Relaxed structures from a DFT study of Sc in place of Al at the 180° domain wall on (10-10) in wurtzite AlN

They can include metastable forms and reference structures, such as a clean host or a free molecule. Learned potentials proposed many of the starting structures, and made any amorphous part.

The defect with the wall at one place (Al107N108Sc), relaxed in r2SCAN+rVV10:
216
Lattice="9.9454 0 0 0 9.3111 0 -0.0006 1.5534 24.2525" pbc="T T T"
N 2.712 2.242 0.943
Al 4.632 2.242 0.949
N 7.684 2.242 0.946
N 2.713 5.346 0.946
N 2.712 8.45 0.943
Al 4.632 8.45 0.949
N 7.684 8.449 0.946
Al 9.603 2.241 0.953
Al 4.633 5.346 0.952
N 7.682 5.346 0.951
Al 9.602 5.346 0.962
Al 9.604 8.45 0.954
N 0.243 0.69 1.818
Al 2.13 0.69 1.804
N 5.215 0.69 1.816
Al 7.102 0.69 1.806
N 0.243 3.792 1.82
Al 2.13 3.793 1.805
N 5.214 3.793 1.817
Al 7.101 3.793 1.808
N 0.243 6.899 1.82
Al 2.13 6.898 1.805
N 5.214 6.898 1.817
Al 7.101 6.898 1.808
N 2.722 0.691 3.603
Al 4.617 0.69 3.61
N 7.694 0.69 3.604
Al 9.59 0.691 3.611
N 2.721 3.793 3.603
Al 4.617 3.793 3.611
N 7.694 3.793 3.605
Al 9.59 3.793 3.613
N 2.721 6.898 3.603
Al 4.617 6.898 3.611
N 7.694 6.898 3.605
Al 9.59 6.899 3.613
N 0.235 2.241 4.498
Al 2.131 2.242 4.49
N 5.208 2.242 4.498
Al 7.103 2.242 4.491
N 0.235 5.345 4.497
Al 2.131 5.345 4.489
N 5.208 5.346 4.497
Al 7.103 5.346 4.49
N 5.208 8.45 4.497
N 0.235 8.45 4.497
Al 2.131 8.45 4.489
Al 7.103 8.45 4.491
N 2.729 2.242 6.284
Al 4.616 2.242 6.296
N 7.701 2.242 6.285
Al 9.588 2.242 6.296
N 2.729 5.345 6.283
Al 4.616 5.345 6.295
N 7.701 5.346 6.284
Al 9.588 5.345 6.293
N 2.729 8.45 6.283
Al 4.616 8.45 6.295
N 7.701 8.45 6.285
Al 9.588 8.45 6.294
Al 2.146 0.69 7.15
Al 2.146 3.794 7.149
N 0.228 6.898 7.149
Al 2.147 6.898 7.147
Al 7.117 6.898 7.149
N 0.226 0.69 7.154
N 5.198 0.69 7.157
Al 7.117 0.69 7.151
N 0.226 3.794 7.153
N 5.198 3.794 7.157
Al 7.117 3.794 7.151
N 5.197 6.898 7.154
Al 0.324 0.69 9.03
N 2.244 0.69 9.027
Al 5.296 0.691 9.034
N 7.215 0.691 9.028
Al 0.324 3.795 9.03
N 2.244 3.795 9.027
Al 5.297 3.794 9.034
N 7.216 3.794 9.028
Al 0.325 6.898 9.023
N 2.244 6.898 9.024
Al 5.296 6.898 9.032
N 7.214 6.898 9.024
Al 2.825 2.243 9.889
N 4.713 2.243 9.901
Al 7.798 2.243 9.889
N 9.685 2.243 9.892
Al 2.826 5.347 9.887
N 4.713 5.347 9.899
Al 7.797 5.348 9.886
N 9.685 5.351 9.889
Al 2.826 8.449 9.887
N 4.713 8.449 9.899
Al 7.797 8.448 9.886
N 9.685 8.445 9.889
Al 0.337 2.243 11.683
N 2.232 2.243 11.687
Al 5.312 2.243 11.694
N 7.208 2.243 11.688
N 2.236 5.349 11.685
Al 5.311 5.348 11.692
N 7.205 5.35 11.683
Al 0.341 5.356 11.677
Al 0.341 8.441 11.677
N 2.236 8.447 11.685
Al 5.311 8.448 11.692
N 7.204 8.446 11.683
N 9.693 3.809 12.55
N 9.693 9.987 12.55
Al 2.821 3.796 12.577
N 4.718 3.796 12.581
Al 7.795 3.8 12.574
Al 2.822 6.898 12.584
N 4.721 6.898 12.587
Al 7.793 6.898 12.581
N 9.693 6.898 12.582
Al 2.821 10.001 12.577
N 4.718 10.001 12.581
Al 7.795 9.996 12.574
Al 0.337 3.808 14.332
Al 0.337 9.989 14.332
N 2.238 3.794 14.373
Al 5.309 3.804 14.371
N 7.198 3.81 14.365
Al 0.336 6.898 14.376
N 2.232 6.898 14.378
Al 5.31 6.898 14.379
N 7.21 6.898 14.376
N 2.238 10.003 14.373
Al 5.309 9.992 14.371
N 7.198 9.987 14.365
N 9.643 2.243 15.109
Al 7.769 2.243 15.231
Al 2.854 2.243 15.263
N 4.753 2.243 15.267
Al 2.82 5.347 15.275
N 4.716 5.348 15.276
Al 7.796 5.348 15.274
N 9.698 5.342 15.277
N 4.716 8.448 15.276
Al 7.796 8.449 15.274
Al 2.82 8.45 15.275
N 9.698 8.454 15.277
Sc 0.274 2.243 17.066
N 2.347 2.243 17.069
Al 5.324 2.243 17.071
N 7.26 2.243 17.068
N 2.24 5.345 17.072
Al 0.339 5.373 17.08
Al 5.309 5.356 17.067
N 7.197 5.359 17.062
Al 0.339 8.425 17.08
Al 5.309 8.442 17.067
N 7.197 8.438 17.062
N 2.24 8.452 17.072
Al 2.856 3.803 17.974
N 4.753 3.801 17.975
Al 7.77 3.828 17.99
Al 2.823 6.899 17.972
N 4.717 6.898 17.973
Al 7.799 6.899 17.968
N 9.695 6.899 17.977
Al 2.856 9.994 17.974
N 4.753 9.996 17.975
Al 7.77 9.969 17.99
N 9.644 3.924 18.053
N 9.644 9.874 18.053
Al 0.336 3.822 19.801
N 2.239 3.799 19.764
Al 5.308 3.797 19.778
N 7.199 3.797 19.783
Al 0.331 6.899 19.776
N 2.232 6.899 19.765
Al 5.31 6.899 19.766
N 7.21 6.899 19.764
Al 0.336 9.976 19.801
N 2.239 9.999 19.764
Al 5.308 10 19.778
N 7.199 10 19.783
Al 2.823 2.243 20.656
N 4.717 2.243 20.663
Al 7.8 2.243 20.66
N 9.698 2.243 20.664
Al 2.826 5.351 20.66
N 4.72 5.351 20.665
Al 7.801 5.351 20.666
N 9.694 5.362 20.696
Al 2.826 8.447 20.66
N 4.72 8.447 20.665
Al 7.801 8.447 20.666
N 9.694 8.436 20.696
Al 0.339 2.243 22.467
N 2.227 2.243 22.45
Al 5.313 2.243 22.462
N 7.201 2.243 22.454
N 2.229 5.348 22.454
Al 5.312 5.348 22.464
N 7.199 5.349 22.457
Al 0.342 5.353 22.481
Al 0.342 8.445 22.481
N 2.229 8.45 22.454
Al 5.312 8.449 22.464
N 7.199 8.448 22.457
Al 2.812 3.795 23.318
N 4.731 3.795 23.324
Al 7.783 3.796 23.321
N 9.704 3.794 23.33
Al 2.813 6.899 23.322
N 4.731 6.899 23.328
Al 7.784 6.899 23.327
N 9.704 6.899 23.345
Al 2.812 10.003 23.318
N 4.731 10.003 23.324
Al 7.783 10.002 23.321
N 9.703 10.003 23.33

The defect with the wall at one place (Al107N108Sc), relaxed in r2SCAN+rVV10:
216
Lattice="9.9454 0 0 0 9.3111 0 -0.0006 1.5534 24.2525" pbc="T T T"
N 2.726 2.241 0.933
Al 4.644 2.241 0.94
N 7.696 2.241 0.932
Al 9.615 2.241 0.931
N 2.725 5.345 0.936
Al 4.644 5.345 0.943
N 7.697 5.345 0.936
Al 9.617 5.344 0.938
N 2.725 8.449 0.936
Al 4.644 8.449 0.942
N 7.697 8.449 0.935
Al 9.617 8.449 0.938
N 0.255 0.694 1.797
Al 2.143 0.691 1.795
N 5.227 0.69 1.807
Al 7.114 0.69 1.795
N 0.255 3.788 1.797
Al 2.143 3.791 1.795
N 5.227 3.792 1.808
Al 7.114 3.792 1.795
N 0.256 6.897 1.8
Al 2.143 6.897 1.797
N 5.227 6.897 1.809
Al 7.115 6.897 1.797
N 2.736 0.693 3.591
Al 4.629 0.691 3.6
N 7.704 0.693 3.593
Al 9.599 0.699 3.585
N 2.736 3.79 3.591
Al 4.629 3.791 3.6
N 7.704 3.79 3.593
Al 9.599 3.784 3.586
N 2.732 6.897 3.597
Al 4.628 6.897 3.602
N 7.708 6.897 3.595
Al 9.603 6.897 3.591
N 0.247 2.241 4.49
Al 2.147 2.241 4.489
N 5.219 2.241 4.495
Al 7.118 2.241 4.492
N 0.247 5.33 4.458
Al 2.145 5.34 4.482
N 5.222 5.344 4.489
Al 7.119 5.344 4.485
N 5.222 8.45 4.489
Al 7.119 8.45 4.485
N 0.247 8.463 4.458
Al 2.145 8.454 4.482
Al 9.603 5.332 6.241
Al 9.603 8.462 6.241
N 2.73 2.241 6.284
Al 4.63 2.241 6.287
N 7.708 2.241 6.286
Al 9.604 2.241 6.284
N 2.742 5.33 6.273
Al 4.631 5.336 6.279
N 7.702 5.346 6.282
N 7.702 8.448 6.282
N 2.742 8.464 6.273
Al 4.631 8.459 6.279
N 0.297 6.897 7.018
Al 2.171 6.897 7.139
N 0.241 0.685 7.185
Al 2.144 0.691 7.183
N 5.223 0.692 7.184
Al 7.12 0.69 7.183
N 0.242 3.797 7.185
Al 2.144 3.792 7.182
N 5.223 3.791 7.184
Al 7.12 3.793 7.183
N 5.187 6.897 7.176
Al 7.086 6.897 7.171
N 2.742 0.702 8.971
Al 4.631 0.699 8.976
N 7.7 0.688 8.98
Al 9.601 0.716 8.988
N 2.742 3.781 8.971
Al 4.631 3.785 8.976
N 7.7 3.795 8.98
Al 9.601 3.768 8.988
N 2.68 6.897 8.976
Al 4.616 6.897 8.979
N 7.593 6.897 8.977
Sc 9.666 6.897 8.974
N 0.245 2.242 9.886
Al 2.14 2.242 9.877
N 5.222 2.242 9.881
Al 7.117 2.242 9.88
Al 2.17 5.312 9.898
N 5.186 5.339 9.883
Al 7.084 5.337 9.883
Al 2.169 8.482 9.899
N 5.187 8.455 9.883
Al 7.084 8.457 9.883
N 0.295 5.217 9.962
N 0.296 8.578 9.962
N 2.729 2.242 11.672
Al 4.63 2.242 11.674
N 7.708 2.242 11.673
Al 9.609 2.242 11.684
N 2.741 5.343 11.691
Al 4.631 5.343 11.686
N 7.701 5.342 11.672
Al 9.604 5.319 11.709
N 2.741 8.452 11.691
Al 4.631 8.451 11.686
N 7.701 8.453 11.672
Al 9.604 8.476 11.709
N 0.246 3.779 12.604
Al 2.139 3.79 12.574
N 5.22 3.79 12.573
Al 7.113 3.79 12.568
N 0.241 6.897 12.572
Al 2.139 6.897 12.568
N 5.223 6.897 12.572
Al 7.116 6.897 12.564
N 0.246 10.016 12.604
Al 2.139 10.005 12.574
N 5.22 10.005 12.573
Al 7.113 10.005 12.568
N 2.741 3.792 14.366
Al 4.628 3.792 14.372
N 7.71 3.793 14.363
Al 9.598 3.788 14.389
N 2.739 6.897 14.362
Al 4.627 6.897 14.37
N 7.713 6.898 14.358
Al 9.6 6.897 14.375
N 2.741 10.004 14.366
Al 4.628 10.003 14.372
N 7.71 10.002 14.363
Al 9.598 10.007 14.389
Al 2.155 2.242 15.235
N 5.209 2.242 15.236
Al 7.126 2.242 15.23
N 0.236 5.346 15.238
Al 2.156 5.345 15.229
N 5.209 5.346 15.232
Al 7.128 5.346 15.226
N 0.236 8.449 15.238
Al 2.156 8.45 15.229
N 5.209 8.449 15.232
Al 7.128 8.449 15.226
N 0.235 2.242 15.253
Al 0.338 2.242 17.123
N 2.257 2.242 17.112
Al 5.307 2.242 17.113
N 7.227 2.242 17.107
Al 0.336 5.346 17.114
N 2.256 5.346 17.107
Al 5.308 5.346 17.11
N 7.228 5.346 17.104
Al 0.336 8.449 17.114
N 2.256 8.45 17.106
Al 5.308 8.449 17.11
N 7.228 8.449 17.104
Al 2.839 3.795 17.968
N 4.725 3.795 17.978
Al 7.81 3.795 17.966
N 9.697 3.796 17.981
Al 2.838 6.898 17.966
N 4.725 6.898 17.977
Al 7.81 6.898 17.965
N 9.697 6.898 17.979
Al 2.839 10 17.968
N 4.725 10.001 17.978
Al 7.81 10.001 17.966
N 9.697 10 17.981
Al 0.35 3.795 19.774
N 2.246 3.795 19.766
Al 5.323 3.795 19.772
N 7.218 3.795 19.764
Al 0.35 6.898 19.772
N 2.246 6.898 19.765
Al 5.323 6.898 19.771
N 7.218 6.898 19.763
Al 0.35 10 19.773
N 2.246 10.001 19.766
Al 5.323 10.001 19.772
N 7.218 10.001 19.764
Al 7.809 2.242 20.65
Al 2.836 2.242 20.651
N 4.732 2.242 20.657
N 9.705 2.242 20.657
Al 2.836 5.347 20.651
N 4.732 5.347 20.658
Al 7.809 5.347 20.65
N 9.704 5.347 20.658
Al 2.836 8.449 20.652
N 4.732 8.449 20.659
Al 7.809 8.449 20.651
N 9.704 8.449 20.659
N 2.238 2.242 22.445
N 7.21 2.242 22.444
N 2.238 5.347 22.445
N 7.21 5.347 22.444
N 2.238 8.45 22.446
N 7.21 8.45 22.445
Al 0.351 2.242 22.454
Al 5.324 2.242 22.456
Al 0.351 5.347 22.455
Al 5.324 5.347 22.456
Al 0.351 8.45 22.456
Al 5.324 8.45 22.457
Al 2.823 3.794 23.309
N 4.742 3.794 23.315
Al 7.792 3.794 23.307
N 9.712 3.794 23.31
Al 2.822 6.898 23.312
N 4.742 6.898 23.318
Al 7.794 6.898 23.311
N 9.713 6.898 23.315
Al 2.822 10.002 23.311
N 4.742 10.002 23.317
Al 7.794 10.002 23.31
N 9.713 10.002 23.314

The defect with the wall at one place (Al107N108Sc), relaxed in r2SCAN+rVV10:
216
Lattice="9.9454 0 0 0 9.3111 0 -0.0006 1.5534 24.2525" pbc="T T T"
N 2.713 2.242 0.936
Al 4.633 2.242 0.942
N 7.685 2.242 0.937
Al 9.605 2.242 0.941
N 2.713 5.347 0.936
Al 4.633 5.346 0.942
N 7.685 5.347 0.937
Al 9.605 5.347 0.941
N 2.713 8.45 0.937
Al 4.633 8.45 0.943
N 7.686 8.45 0.938
Al 9.605 8.449 0.943
N 0.244 0.691 1.806
Al 2.131 0.691 1.797
N 5.216 0.691 1.808
Al 7.103 0.69 1.798
N 0.244 3.794 1.802
Al 2.131 3.794 1.794
N 5.216 3.794 1.806
Al 7.103 3.794 1.795
N 0.244 6.898 1.807
Al 2.131 6.898 1.797
N 5.216 6.898 1.809
Al 7.103 6.898 1.798
N 2.723 0.691 3.595
Al 4.619 0.691 3.603
N 7.696 0.691 3.596
Al 9.592 0.691 3.6
N 2.724 3.794 3.592
Al 4.619 3.794 3.6
N 7.695 3.794 3.593
Al 9.591 3.794 3.593
N 2.723 6.898 3.595
Al 4.619 6.898 3.603
N 7.696 6.898 3.596
Al 9.592 6.897 3.6
N 0.237 2.247 4.48
Al 2.133 2.244 4.48
N 5.21 2.244 4.488
Al 7.105 2.244 4.481
N 0.237 5.342 4.48
Al 2.133 5.344 4.48
N 5.21 5.345 4.489
Al 7.105 5.345 4.481
N 0.235 8.45 4.485
Al 2.131 8.45 4.48
N 5.212 8.45 4.489
Al 7.108 8.45 4.484
N 2.733 2.248 6.274
Al 4.618 2.247 6.286
N 7.702 2.244 6.275
Al 9.59 2.249 6.274
N 2.733 5.34 6.274
Al 4.618 5.342 6.286
N 7.702 5.344 6.275
Al 9.59 5.34 6.274
N 2.733 8.45 6.272
Al 4.618 8.45 6.285
N 7.703 8.45 6.283
Al 9.593 8.45 6.285
N 0.241 0.704 7.117
Al 2.156 0.693 7.135
N 5.193 0.692 7.147
Al 7.114 0.695 7.142
Al 2.145 3.794 7.146
Al 7.121 3.795 7.148
N 0.241 6.885 7.117
Al 2.156 6.895 7.135
N 5.193 6.896 7.147
Al 7.114 6.894 7.142
N 0.224 3.794 7.15
N 5.201 3.794 7.154
Al 0.319 0.706 8.983
N 2.245 0.69 9.019
Al 5.291 0.701 9.025
N 7.199 0.708 9.019
Al 0.319 3.795 9.03
N 2.237 3.795 9.027
Al 5.296 3.795 9.033
N 7.218 3.795 9.027
Al 0.319 6.884 8.983
N 2.245 6.899 9.019
Al 5.291 6.888 9.025
N 7.199 6.881 9.019
N 9.629 8.45 9.725
Al 7.768 8.45 9.846
Al 2.819 2.243 9.891
N 4.705 2.246 9.903
Al 7.794 2.244 9.894
N 9.687 2.238 9.904
Al 2.819 5.347 9.891
N 4.705 5.343 9.903
Al 7.794 5.345 9.894
N 9.687 5.351 9.904
Al 2.851 8.45 9.878
N 4.739 8.45 9.894
N 2.237 2.241 11.695
Al 0.339 2.268 11.708
Al 5.308 2.252 11.697
N 7.194 2.255 11.688
Al 0.339 5.321 11.709
N 2.237 5.348 11.695
Al 5.308 5.338 11.697
N 7.194 5.334 11.688
Sc 0.271 8.45 11.687
N 2.341 8.45 11.692
Al 5.324 8.45 11.698
N 7.257 8.45 11.691
Al 2.818 3.795 12.595
N 4.714 3.795 12.597
Al 7.795 3.795 12.593
N 9.691 3.795 12.601
Al 2.85 6.891 12.597
N 4.749 6.893 12.598
Al 7.766 6.866 12.613
Al 2.85 10.01 12.597
N 4.749 10.008 12.598
Al 7.766 10.035 12.613
N 9.642 0.817 12.676
N 9.642 6.771 12.676
Al 0.33 3.795 14.398
N 2.229 3.795 14.388
Al 5.308 3.795 14.389
N 7.207 3.795 14.388
Al 0.335 6.872 14.423
N 2.236 6.895 14.388
Al 5.306 6.897 14.4
N 7.196 6.896 14.406
Al 0.335 10.028 14.423
N 2.236 10.006 14.387
Al 5.307 10.004 14.4
N 7.196 10.005 14.406
Al 2.821 2.247 15.289
N 4.717 2.247 15.289
Al 7.795 2.247 15.295
N 9.691 2.258 15.318
Al 2.821 5.343 15.289
N 4.717 5.343 15.289
Al 7.795 5.343 15.295
N 9.691 5.332 15.319
Al 2.818 8.451 15.285
N 4.714 8.45 15.287
Al 7.794 8.45 15.289
N 9.695 8.45 15.288
Al 0.336 2.249 17.097
N 2.234 2.244 17.082
Al 5.307 2.244 17.081
N 7.203 2.245 17.084
Al 0.336 5.341 17.098
N 2.234 5.346 17.082
Al 5.307 5.346 17.081
N 7.203 5.345 17.084
Al 0.334 8.451 17.084
N 2.232 8.451 17.078
Al 5.308 8.451 17.078
N 7.206 8.451 17.081
Al 2.824 3.795 17.977
N 4.719 3.795 17.976
Al 7.794 3.795 17.98
N 9.691 3.795 17.992
Al 2.822 6.899 17.973
N 4.719 6.899 17.973
Al 7.794 6.898 17.974
N 9.692 6.899 17.979
Al 2.822 10.002 17.973
N 4.719 10.002 17.973
Al 7.794 10.003 17.974
N 9.692 10.002 17.979
Al 0.335 3.795 19.777
N 2.234 3.795 19.768
Al 5.307 3.795 19.768
N 7.205 3.795 19.77
Al 0.334 6.9 19.77
N 2.233 6.899 19.765
Al 5.307 6.899 19.766
N 7.206 6.899 19.766
Al 0.334 10.002 19.77
N 2.233 10.002 19.765
Al 5.307 10.003 19.766
N 7.205 10.003 19.766
Al 2.826 2.243 20.654
N 4.72 2.243 20.659
Al 7.798 2.243 20.655
N 9.692 2.241 20.663
Al 2.826 5.348 20.654
N 4.72 5.348 20.659
Al 7.798 5.348 20.655
N 9.692 5.349 20.663
Al 2.825 8.451 20.653
N 4.72 8.451 20.658
Al 7.798 8.451 20.654
N 9.692 8.451 20.661
N 2.227 2.243 22.447
N 7.199 2.243 22.448
N 2.227 5.348 22.447
N 7.199 5.348 22.448
N 2.227 8.451 22.446
N 7.199 8.451 22.446
Al 0.339 2.243 22.459
Al 5.312 2.243 22.456
Al 0.339 5.348 22.459
Al 5.312 5.348 22.456
Al 0.339 8.451 22.457
Al 5.312 8.451 22.456
Al 2.811 3.795 23.312
N 4.73 3.795 23.317
Al 7.783 3.795 23.312
N 9.702 3.795 23.317
Al 2.811 6.9 23.312
N 4.73 6.9 23.317
Al 7.783 6.9 23.312
N 9.702 6.9 23.318
Al 2.811 10.003 23.313
N 4.73 10.003 23.318
Al 7.783 10.003 23.313
N 9.702 10.002 23.319

The defect with the wall at one place (Al107N108Sc), relaxed in r2SCAN+rVV10:
216
Lattice="9.9454 0 0 0 9.3111 0 -0.0006 1.5534 24.2525" pbc="T T T"
N 2.714 2.242 0.936
Al 4.633 2.242 0.942
N 7.686 2.242 0.937
Al 9.606 2.241 0.939
N 2.714 5.346 0.936
Al 4.633 5.346 0.942
N 7.686 5.346 0.937
Al 9.606 5.347 0.94
N 2.714 8.449 0.937
Al 4.633 8.449 0.943
N 7.686 8.449 0.938
Al 9.606 8.449 0.942
N 0.245 0.691 1.805
Al 2.132 0.69 1.798
N 5.217 0.69 1.809
Al 7.105 0.69 1.798
N 0.246 3.794 1.8
Al 2.133 3.794 1.795
N 5.217 3.794 1.807
Al 7.104 3.794 1.796
N 0.245 6.897 1.805
Al 2.132 6.898 1.798
N 5.217 6.898 1.809
Al 7.104 6.898 1.799
N 2.725 0.691 3.595
Al 4.62 0.691 3.602
N 7.698 0.691 3.596
Al 9.593 0.692 3.597
N 2.727 3.794 3.591
Al 4.62 3.794 3.6
N 7.697 3.794 3.592
Al 9.591 3.794 3.589
N 2.725 6.897 3.595
Al 4.62 6.898 3.602
N 7.698 6.897 3.596
Al 9.593 6.897 3.597
N 0.24 2.248 4.476
Al 2.139 2.244 4.484
N 5.212 2.243 4.49
Al 7.109 2.244 4.485
N 0.24 5.341 4.477
Al 2.139 5.344 4.484
N 5.212 5.346 4.49
Al 7.109 5.345 4.485
N 0.24 8.45 4.48
Al 2.138 8.45 4.485
N 5.213 8.45 4.491
Al 7.112 8.45 4.488
N 2.73 2.247 6.277
Al 4.626 2.244 6.284
N 7.697 2.246 6.278
Al 9.596 2.253 6.264
N 2.729 5.342 6.277
Al 4.626 5.345 6.284
N 7.697 5.343 6.278
Al 9.596 5.336 6.264
N 2.727 8.45 6.279
Al 4.625 8.45 6.284
N 7.702 8.45 6.282
Al 9.602 8.45 6.272
N 0.244 0.708 7.136
N 0.244 6.88 7.136
Al 2.138 0.695 7.162
N 5.215 0.69 7.177
Al 7.108 0.693 7.166
N 0.238 3.794 7.175
Al 2.135 3.794 7.17
N 5.213 3.794 7.18
Al 7.108 3.794 7.173
Al 2.138 6.894 7.162
N 5.215 6.899 7.177
Al 7.108 6.896 7.166
Al 9.597 0.713 8.92
Al 9.597 6.877 8.92
N 2.746 0.697 8.955
Al 4.63 0.691 8.977
N 7.708 0.699 8.96
N 2.729 3.795 8.966
Al 4.616 3.795 8.975
N 7.707 3.795 8.97
Al 9.596 3.795 8.977
N 2.746 6.892 8.955
Al 4.63 6.898 8.977
N 7.708 6.89 8.96
N 0.259 8.45 9.667
N 0.232 2.238 9.844
Al 2.154 2.239 9.836
N 5.197 2.245 9.842
Al 7.117 2.245 9.84
Al 2.154 5.35 9.836
N 5.197 5.344 9.842
Al 7.117 5.344 9.84
N 0.232 5.351 9.844
Al 2.161 8.45 9.805
N 5.229 8.45 9.849
Al 7.142 8.45 9.827
N 2.252 2.244 11.716
Al 5.285 2.25 11.722
Al 0.331 2.272 11.732
N 7.195 2.256 11.718
Al 0.331 5.317 11.732
N 2.252 5.346 11.716
Al 5.285 5.34 11.722
N 7.195 5.333 11.718
Sc 0.162 8.45 11.699
N 2.286 8.45 11.683
Al 5.317 8.45 11.726
N 7.303 8.45 11.721
Al 2.822 3.795 12.591
N 4.705 3.795 12.602
Al 7.797 3.795 12.589
N 9.684 3.794 12.602
Al 7.767 6.85 12.625
Al 2.83 6.904 12.578
N 4.729 6.901 12.598
Al 2.83 9.996 12.578
N 4.729 9.999 12.597
Al 7.767 10.05 12.625
N 9.632 0.837 12.691
N 9.632 6.751 12.691
Al 0.327 3.795 14.404
N 2.224 3.795 14.387
Al 5.308 3.795 14.394
N 7.206 3.795 14.39
Al 0.335 6.87 14.43
N 2.234 6.897 14.383
Al 5.296 6.897 14.405
N 7.185 6.895 14.412
Al 0.336 10.03 14.43
N 2.234 10.004 14.383
Al 5.296 10.003 14.404
N 7.185 10.005 14.412
Al 2.815 2.246 15.285
N 4.712 2.247 15.288
Al 7.79 2.247 15.298
N 9.687 2.258 15.323
Al 2.815 5.343 15.285
N 4.712 5.342 15.288
Al 7.79 5.342 15.298
N 9.687 5.331 15.323
Al 2.811 8.45 15.283
N 4.707 8.45 15.289
Al 7.787 8.45 15.29
N 9.689 8.45 15.287
Al 0.334 2.249 17.1
N 2.231 2.244 17.081
Al 5.303 2.244 17.082
N 7.199 2.245 17.087
Al 0.334 5.34 17.101
N 2.231 5.346 17.081
Al 5.302 5.346 17.082
N 7.199 5.344 17.087
Al 0.33 8.45 17.084
N 2.227 8.45 17.077
Al 5.304 8.45 17.08
N 7.202 8.45 17.083
Al 2.821 3.795 17.976
N 4.716 3.795 17.977
Al 7.791 3.795 17.982
N 9.688 3.795 17.995
Al 2.819 6.899 17.972
N 4.716 6.899 17.974
Al 7.791 6.898 17.976
N 9.688 6.899 17.98
Al 2.819 10.002 17.972
N 4.716 10.002 17.974
Al 7.791 10.003 17.976
N 9.688 10.002 17.98
Al 0.333 3.795 19.779
N 2.232 3.795 19.768
Al 5.304 3.795 19.769
N 7.202 3.795 19.771
Al 0.332 6.9 19.77
N 2.231 6.899 19.765
Al 5.305 6.899 19.766
N 7.203 6.899 19.767
Al 0.332 10.001 19.77
N 2.231 10.002 19.765
Al 5.305 10.002 19.766
N 7.203 10.003 19.767
Al 2.824 2.242 20.654
N 4.718 2.242 20.66
Al 7.796 2.243 20.656
N 9.691 2.241 20.664
Al 2.824 5.348 20.654
N 4.718 5.348 20.66
Al 7.796 5.348 20.656
N 9.691 5.349 20.664
Al 2.824 8.451 20.653
N 4.718 8.451 20.659
Al 7.796 8.451 20.655
N 9.69 8.451 20.662
N 2.226 2.243 22.447
N 7.198 2.243 22.448
N 2.226 5.348 22.447
N 7.198 5.348 22.448
N 2.226 8.451 22.446
N 7.198 8.451 22.447
Al 0.339 2.242 22.459
Al 5.311 2.243 22.456
Al 0.339 5.348 22.459
Al 5.311 5.347 22.456
Al 0.338 8.451 22.457
Al 5.311 8.451 22.456
Al 2.811 3.795 23.312
N 4.73 3.795 23.317
Al 7.782 3.795 23.312
N 9.702 3.795 23.317
Al 2.811 6.899 23.312
N 4.73 6.899 23.317
Al 7.782 6.9 23.312
N 9.701 6.9 23.317
Al 2.811 10.002 23.313
N 4.73 10.002 23.318
Al 7.782 10.002 23.314
N 9.702 10.002 23.319
